Relaxed structures from a DFT study of the etch step (*O)Si(CH3)3 + HF(g) + H2O(g) → (*O)SiF(CH3)2 + CH4(g) + H2O(g) (HF replacing CH3, with H2O as the proton's relay) on α-cristobalite SiO2(101) with 2.4 OSiMe3 and 2.4 OH per nm²

They can include metastable forms and reference structures, such as a clean host or a free molecule. Learned potentials proposed many of the starting structures, and made any amorphous part.

A slab (C12FH51O65Si36), relaxed in r2SCAN+rVV10 with the first 40 atoms held:
165
Lattice="12.8567 0 0 -2.0524 12.6918 0 0 0 27.5" pbc="T T F"
H 7.08 2.814 6
H 3.353 5.987 6
H -0.375 9.16 6
H 8.755 12.333 6
H 1.73 0.184 6.474
H 10.859 3.357 6.474
H 7.132 6.53 6.474
H 3.405 9.703 6.474
O 5.86 1.102 7.332
O 2.133 4.275 7.332
O 11.262 7.448 7.332
O 7.535 10.621 7.332
Si 6.589 2.542 7.355
Si 2.862 5.715 7.355
Si -0.866 8.888 7.355
Si 8.264 12.061 7.355
Si 2.254 0.295 7.843
O 9.267 0.518 7.773
Si 11.383 3.467 7.843
O 5.539 3.691 7.773
Si 7.656 6.64 7.843
O 1.812 6.864 7.773
Si 3.929 9.813 7.843
O 10.941 10.037 7.773
O 0 2.816 7.898
O 9.129 5.989 7.898
O 5.402 9.162 7.898
O 1.675 12.335 7.898
Si 5.232 0.017 8.345
O 2.383 1.84 8.29
Si 1.505 3.19 8.345
O 11.512 5.013 8.29
Si 10.634 6.363 8.345
O 7.785 8.186 8.29
Si 6.907 9.536 8.345
O 4.058 11.358 8.29
O 7.806 2.577 8.414
O 4.078 5.75 8.414
O 0.351 8.923 8.414
O 9.481 12.096 8.414
Si 9.105 1.724 8.833
Si 5.376 4.891 8.848
Si 1.649 8.067 8.837
O 10.411 2.672 8.866
O 6.681 5.845 8.866
O 2.954 9.019 8.867
Si 10.777 11.236 8.851
O -0.772 12.188 8.866
O 5.286 0.639 9.834
O 1.532 3.807 9.846
O 10.69 7.004 9.825
O 6.911 10.125 9.863
O 8.891 1.127 10.311
O 5.18 4.285 10.33
O 1.432 7.465 10.314
O 10.569 10.651 10.342
O 9.534 5.116 11.195
O 2.079 11.447 11.237
Si 4.808 0.225 11.315
O 0.455 1.912 11.278
Si 1.099 3.393 11.347
Si 10.215 6.579 11.306
O 5.804 8.272 11.35
Si 6.478 9.735 11.375
O 11.081 0.581 11.698
O 3.605 6.909 11.725
Si 9.6 1.207 11.755
O 3.702 1.269 11.842
O 7.352 3.743 11.763
Si 5.85 4.335 11.801
Si 2.116 7.513 11.772
O 9.12 7.635 11.839
O -0.138 10.104 11.777
Si -1.643 10.694 11.824
O -0.009 4.414 11.934
O 5.402 10.8 11.959
O 6.056 0.266 12.336
Si 12.55 0.908 12.297
O 9.711 2.727 12.296
O 2.365 3.449 12.348
Si 8.853 4.096 12.254
O 11.472 6.599 12.313
Si 5.069 7.222 12.346
O 2.195 9.039 12.323
Si 1.365 10.418 12.258
O 5.933 5.851 12.354
O 7.744 9.785 12.378
O -1.545 12.208 12.391
O 8.686 0.342 12.754
Si 3.607 2.539 12.844
O 4.958 3.424 12.788
O 1.218 6.631 12.766
O 10.324 9.792 12.817
Si -0.129 5.74 12.859
Si 8.99 8.877 12.871
Si 5.297 12.14 12.852
O 12.492 1.521 13.795
O 8.914 4.701 13.755
O 1.428 11.004 13.787
H 12.166 2.417 13.918
O 5.017 7.729 13.87
H 8.413 5.498 13.954
H 1.087 11.886 13.97
H 4.402 8.413 14.203
O 3.382 1.977 14.332
O 8.776 8.307 14.349
O -0.328 5.348 14.403
O 5.134 11.827 14.436
H 7.687 2.309 14.529
H -0.013 8.43 14.509
H 2.691 10.027 14.752
H 11.149 8.139 14.901
H 6.062 1.841 15.026
H 6.322 9.678 15.041
H 4.152 10.45 14.959
O 3.54 9.695 15.094
H 6.693 6.174 15.227
H 7.961 11.974 15.209
H 9.999 1.034 15.327
C 7.109 1.846 15.332
H 3.86 4.908 15.255
C -0.691 8.058 15.283
H 0.933 3.535 15.476
H 2.226 6.665 15.531
Si 7.724 0.128 15.702
C 9.592 0.121 15.767
H 5.244 3.946 15.765
Si -0.203 6.326 15.762
Si 8.071 8.14 15.844
Si 3.194 2.591 15.874
C 4.193 4.158 15.976
H 8.191 5.639 16.039
C 7.415 6.407 16.015
C 6.702 9.376 16.016
H 0.853 1.881 16.088
H -0.597 8.728 16.141
H 7.206 2.492 16.209
C 1.379 2.833 16.183
C 1.554 6.404 16.353
H 7.07 10.264 16.529
H 5.872 8.968 16.597
H 3.467 9.274 16.638
H 10.509 5.479 16.663
H 9.956 0.054 16.795
H 3.454 0.317 16.822
H 1.904 5.469 16.787
H 4.135 4.612 16.968
C 11.541 5.523 17.017
H 6.869 6.339 16.961
H 9.772 9.497 17.003
C 3.831 1.314 17.064
H 4.918 1.272 17.075
H 1.664 7.184 17.111
H 3.83 11.968 17.137
H 1.212 3.215 17.193
H 11.872 4.496 17.19
H 10.145 7.783 17.203
C 9.335 8.508 17.158
C 4.902 12.139 17.25
F 3.452 9.027 17.56
H 5.343 11.195 17.564
H 11.555 6.043 17.976
H 7.084 0.162 18.068
H 3.5 1.548 18.079
H 8.837 8.516 18.132

A slab (C12FH51O65Si36), relaxed in r2SCAN+rVV10 with the first 40 atoms held:
165
Lattice="12.8567 0 0 -2.0524 12.6918 0 0 0 27.5" pbc="T T F"
H 7.08 2.814 6
H 3.353 5.987 6
H -0.375 9.16 6
H 8.755 12.333 6
H 1.73 0.184 6.474
H 10.859 3.357 6.474
H 7.132 6.53 6.474
H 3.405 9.703 6.474
O 5.86 1.102 7.332
O 2.133 4.275 7.332
O 11.262 7.448 7.332
O 7.535 10.621 7.332
Si 6.589 2.542 7.355
Si 2.862 5.715 7.355
Si -0.866 8.888 7.355
Si 8.264 12.061 7.355
Si 2.254 0.295 7.843
O 9.267 0.518 7.773
Si 11.383 3.467 7.843
O 5.539 3.691 7.773
Si 7.656 6.64 7.843
O 1.812 6.864 7.773
Si 3.929 9.813 7.843
O 10.941 10.037 7.773
O 0 2.816 7.898
O 9.129 5.989 7.898
O 5.402 9.162 7.898
O 1.675 12.335 7.898
Si 5.232 0.017 8.345
O 2.383 1.84 8.29
Si 1.505 3.19 8.345
O 11.512 5.013 8.29
Si 10.634 6.363 8.345
O 7.785 8.186 8.29
Si 6.907 9.536 8.345
O 4.058 11.358 8.29
O 7.806 2.577 8.414
O 4.078 5.75 8.414
O 0.351 8.923 8.414
O 9.481 12.096 8.414
Si 9.103 1.724 8.833
Si 5.377 4.891 8.848
Si 1.648 8.067 8.839
O 10.411 2.671 8.866
O 6.68 5.846 8.866
O 2.956 9.016 8.867
Si 10.778 11.235 8.854
O -0.773 12.189 8.866
O 5.285 0.642 9.832
O 1.528 3.804 9.847
O 10.691 6.999 9.827
O 6.929 10.134 9.856
O 8.867 1.129 10.306
O 5.18 4.298 10.337
O 1.426 7.474 10.319
O 10.576 10.649 10.347
O 9.511 5.124 11.202
O 2.035 11.476 11.233
Si 4.791 0.241 11.312
O 0.412 1.936 11.293
Si 1.074 3.41 11.349
Si 10.199 6.585 11.305
O 5.795 8.279 11.315
Si 6.457 9.755 11.355
O 11.048 0.575 11.682
Si 9.565 1.2 11.754
O 3.695 1.307 11.821
O 7.332 3.761 11.8
Si 5.831 4.349 11.816
O 3.571 6.919 11.755
Si 2.084 7.547 11.788
O 9.099 7.652 11.813
O -0.157 10.117 11.84
Si -1.661 10.706 11.842
O -0.022 4.457 11.911
O 5.374 10.819 11.902
O 6.028 0.27 12.344
Si 12.506 0.918 12.296
O 9.688 2.722 12.294
Si 8.845 4.098 12.267
O 11.434 6.613 12.337
Si 5.047 7.244 12.302
O 2.187 9.074 12.317
Si 1.355 10.455 12.288
O 2.333 3.464 12.359
O 5.907 5.876 12.363
O 7.692 9.775 12.397
O -1.577 12.226 12.393
O 8.652 0.338 12.751
Si 3.581 2.555 12.844
O 4.923 3.458 12.804
O 1.18 6.674 12.783
O 10.281 9.81 12.825
Si -0.151 5.761 12.866
Si 8.96 8.88 12.858
Si 5.264 12.126 12.855
O 12.414 1.518 13.798
O 8.932 4.702 13.769
O 4.85 7.869 13.795
O 1.45 11.068 13.8
H 12.061 2.403 13.928
H 8.52 5.553 13.944
H 1.16 11.973 13.958
O 3.35 1.969 14.322
H 5.593 8.22 14.297
O 8.721 8.267 14.322
O -0.344 5.333 14.399
O 5.111 11.745 14.407
H 7.6 2.211 14.647
H 0.053 8.385 14.636
H 3.417 8.754 14.68
H 11.172 8.14 14.868
H 5.934 1.752 14.995
H 2.423 9.898 15.001
H 6.36 9.844 15.101
H 9.862 0.601 15.195
H 3.737 4.898 15.239
H 6.695 6.078 15.235
C -0.707 8.019 15.332
O 2.786 9.069 15.346
C 6.952 1.733 15.386
H 0.837 3.486 15.452
Si 5.478 12.687 15.746
H 5.137 3.965 15.771
Si -0.305 6.261 15.798
H 2.138 6.543 15.813
Si 8.037 8.094 15.827
Si 3.113 2.576 15.864
C 9.375 0.07 16.016
H 0.791 1.808 15.997
C 4.082 4.163 15.972
C 7.41 6.349 16.018
C 6.581 9.245 15.988
C 1.288 2.769 16.139
H 8.182 5.58 16.058
H 7.799 11.785 16.106
H -0.664 8.667 16.211
H 6.983 2.351 16.287
H 5.671 8.736 16.317
H 10.317 5.447 16.498
C 1.388 6.258 16.552
H 3.329 8.848 16.769
H 6.805 9.965 16.776
H 3.329 0.324 16.863
H 9.585 0.626 16.935
C 11.32 5.441 16.927
H 3.525 11.781 16.95
H 4.005 4.628 16.957
H 1.667 5.299 16.981
H 6.857 6.303 16.961
H 9.671 9.534 16.978
H 4.823 1.241 17.079
C 3.738 1.316 17.075
H 11.609 4.396 17.068
C 9.276 8.528 17.137
H 1.091 3.103 17.161
H 10.115 7.838 17.181
C 4.58 11.928 17.184
H 1.44 7.009 17.346
H 4.975 10.951 17.461
F 3.723 8.623 17.621
H 11.28 5.91 17.912
H 3.42 1.585 18.086
H 8.777 8.516 18.11
H 4.635 12.574 18.063

A slab (C12FH51O65Si36), relaxed in r2SCAN+rVV10 with the first 40 atoms held:
165
Lattice="12.8567 0 0 -2.0524 12.6918 0 0 0 27.5" pbc="T T F"
H 7.08 2.814 6
H 3.353 5.987 6
H -0.375 9.16 6
H 8.755 12.333 6
H 1.73 0.184 6.474
H 10.859 3.357 6.474
H 7.132 6.53 6.474
H 3.405 9.703 6.474
O 5.86 1.102 7.332
O 2.133 4.275 7.332
O 11.262 7.448 7.332
O 7.535 10.621 7.332
Si 6.589 2.542 7.355
Si 2.862 5.715 7.355
Si -0.866 8.888 7.355
Si 8.264 12.061 7.355
Si 2.254 0.295 7.843
O 9.267 0.518 7.773
Si 11.383 3.467 7.843
O 5.539 3.691 7.773
Si 7.656 6.64 7.843
O 1.812 6.864 7.773
Si 3.929 9.813 7.843
O 10.941 10.037 7.773
O 0 2.816 7.898
O 9.129 5.989 7.898
O 5.402 9.162 7.898
O 1.675 12.335 7.898
Si 5.232 0.017 8.345
O 2.383 1.84 8.29
Si 1.505 3.19 8.345
O 11.512 5.013 8.29
Si 10.634 6.363 8.345
O 7.785 8.186 8.29
Si 6.907 9.536 8.345
O 4.058 11.358 8.29
O 7.806 2.577 8.414
O 4.078 5.75 8.414
O 0.351 8.923 8.414
O 9.481 12.096 8.414
Si 9.103 1.724 8.833
Si 5.377 4.891 8.848
Si 1.648 8.067 8.839
O 10.411 2.671 8.866
O 6.68 5.847 8.866
O 2.956 9.016 8.867
Si 10.777 11.235 8.854
O -0.773 12.189 8.866
O 5.285 0.644 9.831
O 1.53 3.804 9.847
O 10.693 7 9.826
O 6.927 10.132 9.857
O 8.867 1.129 10.306
O 5.182 4.298 10.337
O 1.424 7.475 10.32
O 10.576 10.649 10.347
O 9.522 5.119 11.2
O 2.05 11.469 11.228
Si 4.799 0.237 11.311
O 0.425 1.931 11.293
Si 10.206 6.582 11.305
O 5.806 8.274 11.324
Si 1.082 3.406 11.35
Si 6.463 9.752 11.359
O 11.055 0.579 11.67
O 3.575 6.921 11.743
Si 9.57 1.197 11.752
O 3.697 1.293 11.827
O 7.34 3.765 11.795
Si 5.835 4.345 11.816
Si 2.087 7.545 11.787
O 9.105 7.645 11.817
O -0.151 10.122 11.829
Si -1.656 10.705 11.841
O -0.014 4.449 11.919
O 5.379 10.812 11.911
O 6.04 0.272 12.337
Si 12.51 0.917 12.294
O 9.69 2.718 12.295
Si 8.852 4.098 12.265
O 11.445 6.61 12.333
Si 5.047 7.24 12.305
O 2.187 9.071 12.321
Si 1.361 10.455 12.284
O 2.345 3.459 12.357
O 5.903 5.87 12.369
O 7.705 9.776 12.393
O -1.577 12.222 12.396
O 8.664 0.329 12.749
Si 3.589 2.546 12.846
O 4.934 3.444 12.8
O 1.189 6.667 12.784
O 10.293 9.801 12.824
Si -0.144 5.757 12.869
Si 8.968 8.877 12.859
Si 5.271 12.125 12.856
O 12.41 1.518 13.794
O 8.941 4.703 13.766
O 4.839 7.861 13.797
O 1.452 11.072 13.794
H 12.064 2.407 13.919
H 8.541 5.56 13.94
H 1.171 11.981 13.949
O 3.358 1.965 14.327
H 5.578 8.207 14.309
O 8.725 8.267 14.324
O -0.34 5.333 14.403
O 5.111 11.755 14.41
H 7.62 2.213 14.625
H 0.053 8.386 14.653
H 3.406 8.746 14.682
H 11.17 8.137 14.871
H 5.953 1.776 15.001
H 2.423 9.901 14.993
H 6.334 9.821 15.082
H 9.875 0.632 15.2
H 3.725 4.906 15.196
H 6.699 6.075 15.213
C -0.712 8.016 15.342
O 2.779 9.073 15.347
C 6.977 1.748 15.378
H 0.836 3.48 15.45
Si 7.545 0.008 15.743
H 5.132 3.993 15.742
Si -0.309 6.257 15.804
H 2.135 6.543 15.835
Si 8.031 8.093 15.824
Si 3.121 2.591 15.862
C 4.076 4.188 15.941
C 9.393 0.066 15.999
H 0.806 1.802 15.997
C 7.405 6.347 16.006
C 6.573 9.244 15.979
H 7.811 11.775 16.038
C 1.295 2.768 16.138
H 8.179 5.581 16.052
H -0.676 8.659 16.224
H 7.028 2.375 16.273
H 5.67 8.739 16.333
H 10.312 5.436 16.493
C 1.379 6.258 16.568
H 6.805 9.985 16.745
H 3.313 8.877 16.776
H 3.368 0.358 16.898
H 9.616 0.575 16.942
H 3.997 4.67 16.918
C 11.313 5.431 16.925
H 6.842 6.296 16.943
H 1.657 5.3 17.001
H 9.677 9.521 16.972
H 3.536 11.823 16.959
H 4.85 1.298 17.098
C 3.764 1.359 17.092
H 11.604 4.386 17.065
C 9.262 8.525 17.142
H 1.094 3.102 17.159
H 10.089 7.82 17.204
C 4.596 11.952 17.186
H 1.423 7.01 17.361
H 4.976 10.968 17.458
F 3.699 8.666 17.635
H 11.27 5.897 17.912
H 3.442 1.642 18.098
H 8.754 8.536 18.11
H 4.667 12.595 18.067

A slab (C12FH51O65Si36), relaxed in r2SCAN+rVV10 with the first 40 atoms held:
165
Lattice="12.8567 0 0 -2.0524 12.6918 0 0 0 27.5" pbc="T T F"
H 7.08 2.814 6
H 3.353 5.987 6
H -0.375 9.16 6
H 8.755 12.333 6
H 1.73 0.184 6.474
H 10.859 3.357 6.474
H 7.132 6.53 6.474
H 3.405 9.703 6.474
O 5.86 1.102 7.332
O 2.133 4.275 7.332
O 11.262 7.448 7.332
O 7.535 10.621 7.332
Si 6.589 2.542 7.355
Si 2.862 5.715 7.355
Si -0.866 8.888 7.355
Si 8.264 12.061 7.355
Si 2.254 0.295 7.843
O 9.267 0.518 7.773
Si 11.383 3.467 7.843
O 5.539 3.691 7.773
Si 7.656 6.64 7.843
O 1.812 6.864 7.773
Si 3.929 9.813 7.843
O 10.941 10.037 7.773
O 0 2.816 7.898
O 9.129 5.989 7.898
O 5.402 9.162 7.898
O 1.675 12.335 7.898
Si 5.232 0.017 8.345
O 2.383 1.84 8.29
Si 1.505 3.19 8.345
O 11.512 5.013 8.29
Si 10.634 6.363 8.345
O 7.785 8.186 8.29
Si 6.907 9.536 8.345
O 4.058 11.358 8.29
O 7.806 2.577 8.414
O 4.078 5.75 8.414
O 0.351 8.923 8.414
O 9.481 12.096 8.414
Si 9.105 1.724 8.833
Si 5.376 4.891 8.848
Si 1.648 8.067 8.838
O 10.411 2.672 8.865
O 6.681 5.845 8.865
O 2.954 9.019 8.867
Si 10.777 11.236 8.851
O -0.772 12.188 8.866
O 5.285 0.64 9.834
O 1.536 3.808 9.845
O 10.689 7.003 9.825
O 6.911 10.126 9.863
O 8.891 1.127 10.31
O 5.181 4.285 10.33
O 1.43 7.465 10.315
O 10.569 10.651 10.342
O 9.544 5.112 11.202
O 2.088 11.442 11.236
Si 4.813 0.221 11.314
O 0.459 1.91 11.275
Si 1.104 3.391 11.346
Si 10.221 6.578 11.31
O 5.814 8.266 11.349
Si 6.483 9.732 11.376
O 11.085 0.583 11.69
O 3.608 6.91 11.714
Si 9.602 1.205 11.753
O 3.705 1.261 11.847
O 7.355 3.745 11.76
Si 5.851 4.332 11.801
Si 2.118 7.512 11.771
O 9.127 7.631 11.847
O -0.134 10.106 11.773
Si -1.64 10.693 11.823
O -0.003 4.413 11.932
O 5.404 10.791 11.965
O 6.064 0.263 12.331
Si 12.553 0.908 12.293
O 9.711 2.723 12.299
O 2.37 3.445 12.346
Si 8.855 4.094 12.257
O 11.482 6.6 12.312
Si 5.07 7.221 12.343
O 2.196 9.036 12.325
Si 1.369 10.417 12.257
O 5.93 5.847 12.359
O 7.751 9.784 12.374
O -1.543 12.208 12.389
O 8.693 0.334 12.751
Si 3.61 2.533 12.846
O 4.963 3.416 12.786
O 1.227 6.626 12.769
O 10.331 9.791 12.818
Si -0.121 5.738 12.859
Si 8.996 8.877 12.874
Si 5.302 12.137 12.852
O 12.492 1.521 13.791
O 8.911 4.698 13.759
O 1.428 11.005 13.784
H 12.163 2.416 13.914
O 5.009 7.732 13.865
H 8.385 5.477 13.965
H 1.084 11.887 13.965
H 4.392 8.416 14.194
O 3.384 1.973 14.334
O -0.322 5.339 14.4
O 8.78 8.316 14.354
O 5.137 11.831 14.437
H 7.663 2.31 14.504
H -0.016 8.418 14.541
H 2.689 10.039 14.755
H 11.138 8.121 14.895
H 6.044 1.84 15.021
H 6.301 9.665 15.033
H 4.154 10.453 14.961
O 3.538 9.701 15.093
H 3.817 4.918 15.229
H 6.681 6.19 15.185
H 7.966 12.018 15.189
H 9.985 1.076 15.334
C 7.095 1.853 15.317
C -0.71 8.038 15.297
H 0.92 3.517 15.478
H 2.201 6.68 15.609
Si 7.721 0.142 15.698
H 5.22 3.979 15.731
C 9.59 0.152 15.761
Si -0.23 6.303 15.771
Si 8.06 8.143 15.842
Si 3.19 2.598 15.873
C 4.169 4.179 15.952
H 8.151 5.639 16.039
C 7.384 6.415 15.993
C 6.701 9.39 16.008
H 0.859 1.858 16.078
H 7.197 2.508 16.186
C 1.373 2.816 16.181
H -0.636 8.702 16.162
C 1.513 6.382 16.405
H 7.085 10.29 16.487
H 10.464 5.445 16.607
H 5.882 9.003 16.619
H 3.477 9.263 16.631
H 9.958 0.073 16.787
H 1.865 5.44 16.818
H 3.456 0.344 16.871
H 4.117 4.643 16.94
H 6.809 6.353 16.921
C 11.486 5.48 16.988
H 9.754 9.48 17.033
C 3.847 1.344 17.076
H 4.934 1.293 17.064
H 11.812 4.449 17.15
H 3.837 11.964 17.132
H 1.199 3.188 17.194
H 1.592 7.141 17.189
H 10.12 7.762 17.217
C 9.313 8.49 17.172
C 4.905 12.153 17.249
F 3.472 9.003 17.55
H 5.362 11.217 17.568
H 11.478 5.983 17.957
H 7.073 0.182 18.063
H 3.541 1.607 18.093
H 8.805 8.489 18.141

A slab (C11FH45O64Si36), relaxed in r2SCAN+rVV10 with the first 40 atoms held:
157
Lattice="12.8567 0 0 -2.0524 12.6918 0 0 0 27.5" pbc="T T F"
H 7.08 2.814 6
H 3.353 5.987 6
H -0.375 9.16 6
H 8.755 12.333 6
H 1.73 0.184 6.474
H 10.859 3.357 6.474
H 7.132 6.53 6.474
H 3.405 9.703 6.474
O 5.86 1.102 7.332
O 2.133 4.275 7.332
O 11.262 7.448 7.332
O 7.535 10.621 7.332
Si 6.589 2.542 7.355
Si 2.862 5.715 7.355
Si -0.866 8.888 7.355
Si 8.264 12.061 7.355
Si 2.254 0.295 7.843
O 9.267 0.518 7.773
Si 11.383 3.467 7.843
O 5.539 3.691 7.773
Si 7.656 6.64 7.843
O 1.812 6.864 7.773
Si 3.929 9.813 7.843
O 10.941 10.037 7.773
O 0 2.816 7.898
O 9.129 5.989 7.898
O 5.402 9.162 7.898
O 1.675 12.335 7.898
Si 5.232 0.017 8.345
O 2.383 1.84 8.29
Si 1.505 3.19 8.345
O 11.512 5.013 8.29
Si 10.634 6.363 8.345
O 7.785 8.186 8.29
Si 6.907 9.536 8.345
O 4.058 11.358 8.29
O 7.806 2.577 8.414
O 4.078 5.75 8.414
O 0.351 8.923 8.414
O 9.481 12.096 8.414
Si 9.103 1.72 8.838
Si 1.649 8.07 8.837
O 10.408 2.673 8.866
Si 5.376 4.892 8.853
O 6.682 5.844 8.865
O 2.957 9.017 8.866
Si 10.777 11.237 8.851
O -0.773 12.189 8.865
O 5.326 0.621 9.836
O 1.511 3.8 9.85
O 10.677 6.963 9.848
O 6.935 10.168 9.832
O 8.887 1.108 10.31
O 1.418 7.499 10.323
O 10.564 10.66 10.345
O 5.164 4.328 10.35
O 1.915 11.551 11.225
Si 4.728 0.286 11.292
O 0.244 2.019 11.293
Si 0.985 3.456 11.339
O 9.396 5.203 11.313
Si 10.129 6.64 11.331
O 5.706 8.362 11.268
Si 6.399 9.823 11.312
O 3.672 1.447 11.653
Si 9.499 1.235 11.795
O 3.528 6.977 11.812
Si 2.051 7.621 11.799
O 9.073 7.783 11.76
Si -1.687 10.758 11.843
O 5.318 10.931 11.779
O 10.967 0.57 11.864
O 7.238 3.776 11.885
Si 5.759 4.42 11.854
O -0.07 4.57 11.854
O -0.206 10.119 11.874
Si 12.464 0.961 12.343
O 9.641 2.778 12.251
Si 8.748 4.127 12.337
Si 5.02 7.337 12.321
O 2.172 9.152 12.314
Si 1.3 10.516 12.312
O -1.572 12.294 12.344
O 5.887 0.277 12.419
O 2.205 3.465 12.398
O 5.853 5.955 12.371
O 11.33 6.65 12.414
O 7.621 9.874 12.365
O 8.501 0.454 12.787
Si 3.508 2.588 12.786
O 4.793 3.571 12.832
O 1.094 6.791 12.787
Si 8.895 8.992 12.817
O 10.212 9.925 12.841
Si 5.171 12.155 12.833
Si -0.201 5.831 12.861
O 5.02 7.983 13.813
O 1.385 11.133 13.808
O 12.501 1.545 13.857
O 8.674 4.664 13.855
H 4.613 8.85 13.918
H 1.159 12.06 13.942
H 12.195 2.443 14.014
O 3.317 1.834 14.189
H 9.4 5.112 14.304
O 8.617 8.425 14.291
O 5.067 11.591 14.336
O -0.321 5.358 14.4
H 8.127 12.358 14.713
H 2.539 6.206 14.999
H -1.22 8.165 15
H 0.5 8.551 14.971
H 6.847 5.987 15.093
H 7.981 10.642 15.096
C 7.748 11.646 15.449
H 7.903 1.641 15.51
F 9.784 6.486 15.514
C -0.277 8.025 15.531
Si 8.602 7.584 15.678
Si 5.926 11.874 15.739
Si 3.404 1.998 15.838
H 5.63 3.072 15.81
H 4.359 4.285 15.789
Si 0.168 6.224 15.755
H 1.279 3.247 15.857
C 7.042 6.649 15.937
H 2.722 12.628 15.932
C 2.02 6.108 15.956
H 6.183 7.312 16.045
C 4.651 3.326 16.222
C 7.678 0.929 16.309
H 1.025 1.565 16.3
C 1.693 2.419 16.436
H 2.33 5.172 16.42
H 8.3 11.81 16.379
H 1.062 12.298 16.415
C 3.926 0.334 16.493
H -0.363 8.517 16.504
H 6.651 1.095 16.633
H 2.368 6.922 16.599
H 5.469 9.606 16.604
H 7.124 6.037 16.84
H 9.951 9.289 16.829
C 5.275 10.623 16.955
H 8.335 1.168 17.15
C 9.087 8.673 17.086
H 4.196 10.73 17.084
C -0.652 5.441 17.229
H 11.123 5.566 17.218
H 4.766 3.469 17.3
H -0.432 4.372 17.265
H 8.267 9.341 17.358
H 4.214 0.394 17.546
H 1.682 2.703 17.492
H 5.744 10.733 17.936
H 9.338 8.075 17.965
H -0.264 5.886 18.15

A slab (C11FH45O64Si36), relaxed in r2SCAN+rVV10 with the first 40 atoms held:
157
Lattice="12.8567 0 0 -2.0524 12.6918 0 0 0 27.5" pbc="T T F"
H 7.08 2.814 6
H 3.353 5.987 6
H -0.375 9.16 6
H 8.755 12.333 6
H 1.73 0.184 6.474
H 10.859 3.357 6.474
H 7.132 6.53 6.474
H 3.405 9.703 6.474
O 5.86 1.102 7.332
O 2.133 4.275 7.332
O 11.262 7.448 7.332
O 7.535 10.621 7.332
Si 6.589 2.542 7.355
Si 2.862 5.715 7.355
Si -0.866 8.888 7.355
Si 8.264 12.061 7.355
Si 2.254 0.295 7.843
O 9.267 0.518 7.773
Si 11.383 3.467 7.843
O 5.539 3.691 7.773
Si 7.656 6.64 7.843
O 1.812 6.864 7.773
Si 3.929 9.813 7.843
O 10.941 10.037 7.773
O 0 2.816 7.898
O 9.129 5.989 7.898
O 5.402 9.162 7.898
O 1.675 12.335 7.898
Si 5.232 0.017 8.345
O 2.383 1.84 8.29
Si 1.505 3.19 8.345
O 11.512 5.013 8.29
Si 10.634 6.363 8.345
O 7.785 8.186 8.29
Si 6.907 9.536 8.345
O 4.058 11.358 8.29
O 7.806 2.577 8.414
O 4.078 5.75 8.414
O 0.351 8.923 8.414
O 9.481 12.096 8.414
Si 9.103 1.723 8.836
Si 5.376 4.891 8.849
Si 1.649 8.068 8.843
O 10.411 2.671 8.866
O 6.681 5.844 8.866
O 2.957 9.017 8.865
Si 10.778 11.236 8.853
O -0.774 12.19 8.866
O 5.291 0.629 9.838
O 1.525 3.804 9.847
O 10.677 6.988 9.832
O 6.942 10.154 9.839
O 8.869 1.142 10.317
O 5.167 4.304 10.339
O 1.437 7.491 10.332
O 10.574 10.652 10.346
O 2.02 11.476 11.245
Si 4.782 0.236 11.317
O 0.381 1.951 11.289
Si 1.058 3.417 11.346
O 9.496 5.132 11.251
Si 10.185 6.594 11.315
O 5.785 8.294 11.277
Si 6.447 9.767 11.323
O 11.026 0.588 11.726
Si 9.541 1.209 11.779
O 3.693 1.323 11.799
O 7.307 3.767 11.808
Si 5.807 4.364 11.823
O 3.581 6.955 11.779
Si 2.092 7.572 11.805
O 9.091 7.672 11.813
O -0.164 10.114 11.841
Si -1.658 10.716 11.839
O 5.347 10.829 11.836
O -0.031 4.475 11.904
Si 12.498 0.928 12.306
O 9.652 2.727 12.336
Si 8.809 4.105 12.301
O 11.43 6.636 12.338
Si 5.069 7.278 12.317
Si 1.341 10.471 12.323
O 6.004 0.261 12.371
O 2.31 3.46 12.366
O 5.892 5.886 12.372
O 2.177 9.089 12.36
O 7.684 9.817 12.359
O -1.578 12.239 12.382
O 8.619 0.336 12.761
Si 3.567 2.556 12.837
O 4.898 3.476 12.815
O 1.179 6.686 12.789
Si 8.94 8.92 12.829
O 10.27 9.833 12.824
Si 5.246 12.098 12.837
Si -0.155 5.78 12.855
O 12.441 1.529 13.81
O 8.857 4.711 13.808
O 5.087 7.852 13.83
O 1.394 11.104 13.816
H 12.07 2.406 13.941
H 1.11 12.015 13.943
H 8.384 5.534 13.968
H 4.946 8.782 14.032
O 3.337 1.948 14.307
O 8.677 8.331 14.306
O -0.36 5.354 14.393
O 5.122 11.603 14.358
H -0.103 8.475 14.617
H 7.723 2.05 14.907
H 11.053 8.112 14.909
H 6.036 1.564 15.074
H 9.941 0.226 15.185
H 6.572 6.259 15.198
C -0.804 8.043 15.336
C 7.021 1.501 15.542
H 0.917 3.501 15.501
H 3.849 4.783 15.462
H 2.111 6.71 15.692
Si 7.9 8.261 15.74
F 6.674 9.291 15.668
Si -0.317 6.301 15.771
Si 5.531 12.422 15.756
Si 3.131 2.447 15.883
H 5.218 3.768 15.912
H 0.757 1.834 16.05
C 7.213 6.572 16.025
C 7.375 12.43 16.016
C 4.168 3.977 16.127
H 7.774 11.422 16.122
C 1.325 2.756 16.186
H 7.995 5.826 16.179
H -0.774 8.677 16.227
H 6.975 2.025 16.5
H 10.35 5.446 16.503
C 1.412 6.358 16.456
H 3.186 0.116 16.693
H 1.765 5.395 16.821
H 9.503 9.782 16.829
H 9.673 0.294 16.926
H 6.589 6.578 16.923
H 3.604 11.386 16.912
H 4.751 0.887 16.954
C 3.675 1.05 16.982
C 11.346 5.497 16.95
C 9.017 8.84 17.091
C 4.663 11.528 17.136
H 1.165 3.107 17.209
H 4.1 4.35 17.152
H 11.656 4.473 17.172
H 1.454 7.068 17.286
H 9.799 8.105 17.29
H 5.111 10.542 17.273
H 11.274 6.039 17.896
H 3.394 1.256 18.019
H 8.452 8.991 18.014
H 4.74 12.071 18.08
